Relaxed structures from a DFT study of the aqueous oxidation of the Si-Ge bond of Si(OH)3-GeH3 (a cluster model of SiGe) by peracetic acid; 3 further explicit waters

They can include metastable forms and fragments. Learned potentials proposed many of the starting structures.

The reactants' complex (2 C, 1 Ge, 16 H, 9 O and 1 Si atoms, singlet), relaxed in B3LYP-D4 in a continuum of water:
29
pbc="F F F"
O -0.787 0.507 -1.268
Si -0.771 1.442 0.087
O -2.202 1.426 0.889
O 0.356 0.842 1.15
Ge -0.294 3.671 -0.586
O 1.234 -2.207 0.142
O 1.745 -1.938 -1.167
C 2.407 -0.765 -1.248
C 2.948 -0.557 -2.629
O 2.531 0.005 -0.316
O -0.362 -0.869 3.193
O -2.64 -1.138 1.776
O -1.342 -2.052 -0.418
H -1 -0.448 -1.134
H -2.504 0.554 1.248
H 1.179 0.485 0.747
H -0.246 4.612 0.635
H -1.362 4.206 -1.562
H 1.075 3.738 -1.293
H -1.745 -2.785 -0.909
H 2.795 -1.433 -3.271
H 2.435 0.317 -3.061
H 4.019 -0.321 -2.551
H -0.416 -0.379 4.027
H -0.045 -0.212 2.528
H 0.242 -2.194 -0.037
H -3.423 -1.499 2.22
H -1.904 -1.137 2.443
H -1.923 -1.873 0.364

The products' complex (2 C, 1 Ge, 16 H, 9 O and 1 Si atoms, singlet), relaxed in B3LYP-D4 in a continuum of water:
29
pbc="F F F"
O 1.678 2.342 0.752
Si 0.805 1.535 1.868
O 1.384 1.937 3.351
O -0.759 1.982 1.966
Ge -0.08 -1.49 2.111
O 0.939 -0.067 1.558
O -0.688 -0.104 -1.613
C -0.768 -1.337 -1.675
C -2.064 -2.055 -1.891
O 0.274 -2.12 -1.527
O 1.528 1.485 -1.798
O 2.39 -0.92 -0.623
O -2.398 1.434 -0.094
H 1.625 2.068 -0.201
H 2.328 1.809 3.522
H -1.365 1.796 1.199
H -0.298 -1.307 3.62
H -1.386 -1.428 1.311
H 0.783 -2.707 1.767
H 1.987 -0.595 0.217
H -2.813 -1.378 -2.321
H -2.421 -2.406 -0.909
H -1.919 -2.937 -2.53
H 1.457 2.123 -2.523
H 0.706 0.938 -1.822
H 2.479 -0.11 -1.161
H 1.115 -1.61 -1.237
H -1.873 0.893 -0.726
H -2.646 2.23 -0.589

An intermediate (2 C, 1 Ge, 16 H, 9 O and 1 Si atoms, singlet), relaxed in B3LYP-D4 in a continuum of water:
29
pbc="F F F"
O -1.709 1.09 -1.607
Si -0.61 0.17 -0.733
O -0.162 0.84 0.752
O -1.925 -0.79 -0.045
Ge 0.533 -1.841 -1.471
O 0.849 0.886 -1.618
O 0.862 2.334 -1.888
C 1.502 3.062 -0.963
C 1.649 4.489 -1.399
O 1.914 2.602 0.09
O -1.593 -2.252 1.963
O -0.04 -0.541 3.063
O -0.263 -4.413 1.377
H -1.317 1.785 -2.155
H 0.648 1.385 0.689
H -2.735 -0.284 0.127
H 1.899 -2.053 -0.772
H -0.291 -3.125 -1.184
H 0.821 -1.871 -2.991
H -0.04 -4.342 0.433
H 2.702 4.645 -1.685
H 1.423 5.146 -0.547
H 1.005 4.727 -2.254
H -1.088 -3.102 1.733
H -1.747 -1.693 1.083
H -0.067 0.045 2.258
H -0.976 -1.651 2.519
H -0.795 -5.222 1.449
H -0.448 -0.026 3.777

An intermediate (2 C, 1 Ge, 16 H, 9 O and 1 Si atoms, singlet), relaxed in B3LYP-D4 in a continuum of water:
29
pbc="F F F"
O -1.143 0.284 -1.752
Si -0.049 -0.429 -0.714
O 0.095 0.299 0.79
O -1.498 -1.443 -0.095
Ge 1.162 -2.451 -1.213
O 1.416 0.37 -1.43
O 1.298 1.79 -1.767
C 1.733 2.62 -0.803
C 1.775 4.036 -1.291
O 2.053 2.245 0.311
O -1.145 -3.029 1.939
O -0.151 -0.882 3.25
O -3.68 -0.12 0.536
H -0.769 0.949 -2.348
H 0.855 0.914 0.836
H -2.335 -0.925 0.123
H 2.694 -2.308 -1.086
H 0.739 -3.622 -0.298
H 0.869 -2.89 -2.667
H -4.078 0.321 -0.232
H 2.832 4.301 -1.457
H 1.373 4.694 -0.509
H 1.221 4.165 -2.229
H -0.439 -3.661 1.731
H -1.346 -2.096 0.669
H -0.028 -0.415 2.387
H -0.729 -2.359 2.542
H -3.465 0.602 1.148
H 0.739 -0.958 3.626

A reactant or product on its own (1 Ge, 6 H, 4 O and 1 Si atoms, singlet), relaxed in B3LYP-D4 in a continuum of water:
12
pbc="F F F"
O 0.671 1.564 1.49
Si -0.186 0.974 0.221
O 0.67 1.056 -1.181
O -1.488 1.968 0.23
O -0.615 -0.571 0.392
Ge 0.035 -2.186 -0.158
H 1.52 1.148 1.701
H 1.052 1.907 -1.441
H -2.186 1.818 -0.424
H 1.54 -2.185 0.144
H -0.747 -3.201 0.683
H -0.267 -2.29 -1.659
